Relaxed structures: F-43m LiAlSi(110) on Pa-3 MgTe2(110)

3 cells of LiAlSi(110) on 1 of MgTe2(110), with [1-1-2] along [001]; the film is strained by −2.7% and −2.7% in the plane and +1.0% along its normal. The learned potential PET-MAD placed the film on the substrate, for up to three pairs of terminations. DFT then relaxed up to 6 Å on each side of the interface, with the rest of the substrate held and the rest of the film rigid, and the same atoms of each slab alone.

The interface (33 Al, 33 Li, 18 Mg, 33 Si and 36 Te atoms), relaxed in r2SCAN+rVV10:
153
Lattice="7.0431 0 0 0 9.9604 0 0 0 60.48" pbc="T T F"
Te 4.68 4.923 7.507
Te 4.367 8.888 8.581
Te 2.595 1.087 8.661
Mg 6.939 0.112 9.14
Mg 7.023 5.008 9.053
Te 2.855 5.048 9.609
Te 6.169 2.602 10.142
Mg 3.378 2.477 11.131
Mg 3.574 7.519 11.081
Te 6.234 6.386 11.34
Te 0.875 8.564 11.261
Te 0.774 2.488 12.393
Te 4.297 0.016 12.539
Mg 0 0 13.688
Te 4.319 3.852 13.688
Mg 0 4.98 13.688
Te 2.724 6.108 13.688
Te 2.724 0 14.816
Te 6.246 7.47 15.05
Te 6.246 1.362 16.178
Mg 3.522 2.49 16.178
Te 0.797 3.618 16.178
Mg 3.522 7.47 16.178
Te 0.797 7.47 17.306
Te 4.319 4.98 17.541
Mg 0 0 18.668
Te 2.724 1.128 18.668
Mg 0 4.98 18.668
Te 4.319 8.832 18.668
Te 2.724 4.98 19.796
Te 6.246 2.49 20.031
Mg 3.522 2.49 21.159
Te 6.246 6.342 21.159
Mg 3.522 7.47 21.159
Te 0.797 8.598 21.159
Te 0.797 2.49 22.286
Te 4.319 0 22.521
Mg 0 0 23.649
Te 4.319 3.852 23.649
Mg 0 4.98 23.649
Te 2.724 6.108 23.649
Te 2.786 0.034 24.829
Te 6.235 7.527 25.006
Te 0.851 3.532 26.029
Mg 3.53 7.404 26.131
Te 6.188 1.355 26.217
Mg 3.636 2.647 26.16
Te 0.798 7.642 27.271
Te 4.116 5.093 27.646
Mg 6.788 5.17 27.966
Te 2.451 1.306 28.425
Mg 6.918 9.939 28.778
Te 3.954 9.046 29.077
Li 3.506 3.488 29.713
Te 1.044 4.64 30.375
Li 5.024 0.354 31.336
Li 0.225 7.114 31.382
Si 0.47 9.687 31.421
Si 5.065 2.808 31.592
Si 2.751 6.163 31.641
Al 2.661 8.633 31.58
Al 0.357 2.194 31.827
Al 4.926 5.133 31.956
Al 6.32 8.788 33.6
Si 3.94 9.521 33.617
Li 1.589 0.45 33.662
Al 3.941 2.091 33.674
Si 6.302 6.269 33.689
Si 1.63 2.939 33.791
Li 6.288 3.686 33.79
Al 1.614 5.399 33.785
Li 3.928 7.059 33.832
Li 5.083 0.39 35.787
Al 0.435 2.088 35.837
Si 5.104 2.886 35.833
Al 5.111 5.395 35.828
Li 0.379 7.068 35.838
Al 2.764 8.731 35.799
Si 0.409 9.553 35.781
Li 2.761 3.722 35.86
Si 2.752 6.238 35.861
Li 1.567 0.407 37.934
Al 3.942 2.085 37.933
Si 1.585 2.908 37.932
Li 6.262 3.727 37.934
Al 1.594 5.405 37.933
Si 6.28 6.228 37.932
Li 3.915 7.047 37.934
Al 6.29 8.725 37.933
Si 3.933 9.548 37.932
Li 5.088 0.407 40.044
Al 0.42 2.085 40.043
Si 5.107 2.908 40.042
Li 2.741 3.727 40.044
Al 5.116 5.405 40.043
Si 2.759 6.228 40.042
Li 0.393 7.047 40.044
Al 2.768 8.725 40.043
Si 0.411 9.548 40.042
Li 1.567 0.407 42.155
Al 3.942 2.085 42.154
Si 1.585 2.908 42.153
Li 6.262 3.727 42.155
Al 1.594 5.405 42.154
Si 6.28 6.228 42.153
Li 3.915 7.047 42.155
Al 6.29 8.725 42.154
Si 3.933 9.548 42.153
Li 5.088 0.407 44.265
Al 0.42 2.085 44.264
Si 5.107 2.908 44.263
Li 2.741 3.727 44.265
Al 5.116 5.405 44.264
Si 2.759 6.228 44.263
Li 0.393 7.047 44.265
Al 2.768 8.725 44.264
Si 0.411 9.548 44.263
Li 1.567 0.407 46.375
Al 3.942 2.085 46.374
Si 1.585 2.908 46.373
Li 6.262 3.727 46.375
Al 1.594 5.405 46.374
Si 6.28 6.228 46.373
Li 3.915 7.047 46.375
Al 6.29 8.725 46.374
Si 3.933 9.548 46.373
Li 5.083 0.405 48.474
Al 0.413 2.081 48.476
Si 5.098 2.904 48.459
Li 2.735 3.725 48.474
Al 5.109 5.401 48.476
Si 2.75 6.224 48.459
Li 0.387 7.045 48.474
Al 2.761 8.721 48.476
Si 0.402 9.544 48.459
Li 1.588 0.423 50.529
Li 6.284 3.743 50.529
Li 3.936 7.064 50.529
Al 3.982 2.115 50.636
Si 1.617 2.933 50.58
Al 1.634 5.436 50.636
Si 6.312 6.253 50.58
Al 6.329 8.756 50.636
Si 3.965 9.573 50.58
Al 0.102 1.862 52.213
Al 4.798 5.182 52.213
Al 2.45 8.502 52.213
Si 5.052 2.871 52.781
Si 2.704 6.191 52.781
Si 0.356 9.511 52.781
Li 4.926 0.292 53.032
Li 2.578 3.612 53.032
Li 0.231 6.932 53.032

The strained slab of F-43m LiAlSi(110) alone (33 Al, 33 Li and 33 Si atoms), relaxed in r2SCAN+rVV10:
99
Lattice="7.0431 0 0 0 9.9604 0 0 0 35.84" pbc="T T F"
Li 4.935 0.33 7.007
Li 2.588 3.649 7.007
Li 0.24 6.969 7.007
Si 5.059 2.902 7.257
Si 2.71 6.221 7.257
Si 0.363 9.542 7.257
Al 0.127 1.903 7.818
Al 4.822 5.224 7.818
Al 2.474 8.543 7.818
Al 3.993 2.147 9.434
Al 1.645 5.468 9.434
Al 6.34 8.788 9.434
Si 1.634 2.969 9.466
Si 6.33 6.289 9.466
Si 3.982 9.609 9.466
Li 1.612 0.462 9.553
Li 6.307 3.783 9.553
Li 3.959 7.103 9.553
Li 5.095 0.443 11.6
Al 0.429 2.117 11.6
Si 5.109 2.939 11.595
Li 2.747 3.763 11.6
Al 5.125 5.438 11.6
Si 2.761 6.259 11.595
Li 0.399 7.083 11.6
Al 2.777 8.758 11.6
Si 0.413 9.58 11.595
Li 1.578 0.444 13.703
Al 3.953 2.121 13.702
Si 1.596 2.945 13.701
Li 6.273 3.764 13.703
Al 1.605 5.442 13.702
Si 6.291 6.265 13.701
Li 3.925 7.084 13.703
Al 6.3 8.762 13.702
Si 3.944 9.585 13.701
Li 5.099 0.444 15.813
Al 0.431 2.121 15.812
Si 5.117 2.945 15.811
Li 2.752 3.764 15.813
Al 5.126 5.442 15.812
Si 2.77 6.265 15.811
Li 0.404 7.084 15.813
Al 2.779 8.762 15.812
Si 0.422 9.585 15.811
Li 1.578 0.444 17.924
Al 3.953 2.121 17.922
Si 1.596 2.945 17.921
Li 6.273 3.764 17.924
Al 1.605 5.442 17.922
Si 6.291 6.265 17.921
Li 3.925 7.084 17.924
Al 6.3 8.762 17.922
Si 3.944 9.585 17.921
Li 5.099 0.444 20.034
Al 0.431 2.121 20.033
Si 5.117 2.945 20.032
Li 2.752 3.764 20.034
Al 5.126 5.442 20.033
Si 2.77 6.265 20.032
Li 0.404 7.084 20.034
Al 2.779 8.762 20.033
Si 0.422 9.585 20.032
Li 1.578 0.444 22.144
Al 3.953 2.121 22.143
Si 1.596 2.945 22.142
Li 6.273 3.764 22.144
Al 1.605 5.442 22.143
Si 6.291 6.265 22.142
Li 3.925 7.084 22.144
Al 6.3 8.762 22.143
Si 3.944 9.585 22.142
Li 5.093 0.442 24.243
Al 0.424 2.118 24.245
Si 5.109 2.941 24.228
Li 2.746 3.762 24.243
Al 5.12 5.438 24.245
Si 2.761 6.261 24.228
Li 0.398 7.082 24.243
Al 2.772 8.758 24.245
Si 0.413 9.581 24.228
Li 1.599 0.46 26.298
Si 1.628 2.97 26.348
Li 6.294 3.78 26.298
Si 6.323 6.29 26.348
Li 3.947 7.1 26.298
Si 3.976 9.61 26.348
Al 3.993 2.152 26.405
Al 1.645 5.472 26.405
Al 6.34 8.793 26.405
Al 0.113 1.899 27.982
Al 4.808 5.219 27.982
Al 2.461 8.539 27.982
Si 5.062 2.908 28.55
Si 2.715 6.228 28.55
Si 0.367 9.548 28.55
Li 4.937 0.329 28.8
Li 2.589 3.649 28.8
Li 0.242 6.969 28.8
